Relaxed surfaces of W3Mo (Fm-3m)

Miller indices refer to the conventional cell with roughly a = 6.4 Å. A slab's termination, or an adsorbate's site, needn't be the most stable one. Unless it was free, the lattice is the bulk crystal's, which may come from another functional.

A (110) slab with H added as an adsorbate (HMo8W24), relaxed in r2SCAN with the first 16 atoms held:
33
Lattice="4.4751 6.3288 0 -4.4751 6.3288 0 0 0 21.4527" pbc="T T F"
W 0 0 6.196
Mo 0 3.164 6.169
W -2.238 4.758 6.203
W 2.238 4.758 6.203
W 0 6.329 6.196
W -2.238 7.9 6.203
W 2.238 7.9 6.203
Mo 0 9.493 6.169
W 0 1.58 8.346
W 0 4.749 8.346
W 0 7.909 8.346
W 0 11.078 8.346
W -2.238 3.164 8.351
W 2.238 3.164 8.351
Mo -2.238 6.329 8.361
Mo 2.238 6.329 8.361
Mo 0 3.162 10.595
W -2.236 4.745 10.612
W 2.234 4.743 10.604
W 0.002 6.329 10.602
W 4.473 6.327 10.606
W -2.235 7.913 10.606
W 2.241 7.91 10.601
Mo -0.002 9.495 10.597
W 0.03 4.739 12.748
W -0.008 7.915 12.75
W -0.009 1.597 12.751
W -2.229 3.167 12.776
Mo -2.225 6.345 12.797
Mo 2.25 6.342 12.778
W -2.23 9.487 12.754
W -0.02 11.064 12.762
H -2.918 4.71 13.851

A (110) slab with H added as an adsorbate (HMo8W24), relaxed in r2SCAN with the first 16 atoms held:
33
Lattice="4.4751 6.3288 0 -4.4751 6.3288 0 0 0 21.4527" pbc="T T F"
W 0 0 6.196
Mo 0 3.164 6.169
W -2.238 4.758 6.203
W 2.238 4.758 6.203
W 0 6.329 6.196
W -2.238 7.9 6.203
W 2.238 7.9 6.203
Mo 0 9.493 6.169
W 0 1.58 8.346
W 0 4.749 8.346
W 0 7.909 8.346
W 0 11.078 8.346
W -2.238 3.164 8.351
W 2.238 3.164 8.351
Mo -2.238 6.329 8.361
Mo 2.238 6.329 8.361
Mo 0.003 3.165 10.59
W -2.239 4.746 10.608
W 2.239 4.743 10.606
W 0.001 6.329 10.608
W 4.473 6.329 10.601
W -2.239 7.912 10.608
W 2.239 7.915 10.606
Mo 0.003 9.492 10.59
W 0.013 1.603 12.747
W 0.013 11.054 12.747
W 2.233 3.168 12.756
W 0.007 4.732 12.767
Mo -2.261 6.329 12.795
Mo 2.278 6.329 12.777
W 0.007 7.926 12.767
W 2.233 9.49 12.756
H -0.604 6.329 13.832

A (110) slab with H added as an adsorbate (HMo8W24), relaxed in r2SCAN with the first 16 atoms held:
33
Lattice="4.4751 6.3288 0 -4.4751 6.3288 0 0 0 21.4527" pbc="T T F"
W 0 0 6.196
Mo 0 3.164 6.169
W -2.238 4.758 6.203
W 2.238 4.758 6.203
W 0 6.329 6.196
W -2.238 7.9 6.203
W 2.238 7.9 6.203
Mo 0 9.493 6.169
W 0 1.58 8.346
W 0 4.749 8.346
W 0 7.909 8.346
W 0 11.078 8.346
W -2.238 3.164 8.351
W 2.238 3.164 8.351
Mo -2.238 6.329 8.361
Mo 2.238 6.329 8.361
Mo 0.003 3.164 10.596
W -2.239 4.743 10.607
W 2.24 4.745 10.606
W -4.473 6.328 10.601
W 0.003 6.33 10.601
W -2.236 7.913 10.606
W 2.236 7.915 10.607
Mo -0.001 9.493 10.591
W 0.011 7.913 12.748
W 0.011 11.073 12.748
W 0.015 1.584 12.769
W 0.015 4.745 12.769
Mo -2.245 6.338 12.782
Mo 2.23 6.319 12.782
W -2.211 9.493 12.754
W 2.219 9.493 12.766
H -0.664 3.164 13.842

A (110) slab with H added as an adsorbate (HMo8W24), relaxed in HSE06+D4 with the first 16 atoms held:
33
Lattice="4.4751 6.3288 0 -4.4751 6.3288 0 0 0 21.4527" pbc="T T F"
W 0 0 6.196
Mo 0 3.164 6.169
W -2.238 4.758 6.203
W 2.238 4.758 6.203
W 0 6.329 6.196
W -2.238 7.9 6.203
W 2.238 7.9 6.203
Mo 0 9.493 6.169
W 0 1.58 8.346
W 0 4.749 8.346
W 0 7.909 8.346
W 0 11.078 8.346
W -2.238 3.164 8.351
W 2.238 3.164 8.351
Mo -2.238 6.329 8.361
Mo 2.238 6.329 8.361
Mo -0.001 3.164 10.567
W -2.237 4.744 10.578
W 2.236 4.744 10.576
W -4.474 6.327 10.573
W -0.001 6.329 10.571
W -2.236 7.916 10.572
W 2.24 7.909 10.57
Mo 0.001 9.494 10.568
W -0.007 1.603 12.68
W -2.232 3.167 12.74
W 0.026 4.741 12.677
Mo 2.251 6.338 12.736
W -0.005 7.912 12.679
W -2.228 9.486 12.714
W -0.011 11.064 12.692
Mo -2.229 6.349 12.756
H -2.895 4.726 13.782

A (110) slab with H added as an adsorbate (HMo8W24), relaxed in HSE06+D4 with the first 16 atoms held:
33
Lattice="4.4751 6.3288 0 -4.4751 6.3288 0 0 0 21.4527" pbc="T T F"
W 0 0 6.196
Mo 0 3.164 6.169
W -2.238 4.758 6.203
W 2.238 4.758 6.203
W 0 6.329 6.196
W -2.238 7.9 6.203
W 2.238 7.9 6.203
Mo 0 9.493 6.169
W 0 1.58 8.346
W 0 4.749 8.346
W 0 7.909 8.346
W 0 11.078 8.346
W -2.238 3.164 8.351
W 2.238 3.164 8.351
Mo -2.238 6.329 8.361
Mo 2.238 6.329 8.361
Mo 0.001 3.164 10.568
W -2.236 4.743 10.576
W 2.239 4.744 10.578
W -4.472 6.328 10.566
W 0.003 6.33 10.566
W -2.236 7.914 10.578
W 2.239 7.915 10.576
Mo 0.001 9.493 10.564
W 0.011 1.581 12.705
W 0.011 4.747 12.705
Mo -2.246 6.342 12.739
Mo 2.229 6.315 12.739
W 0.013 7.915 12.681
W -2.211 9.493 12.715
W 2.227 9.493 12.723
W 0.013 11.072 12.681
H -0.624 3.164 13.769
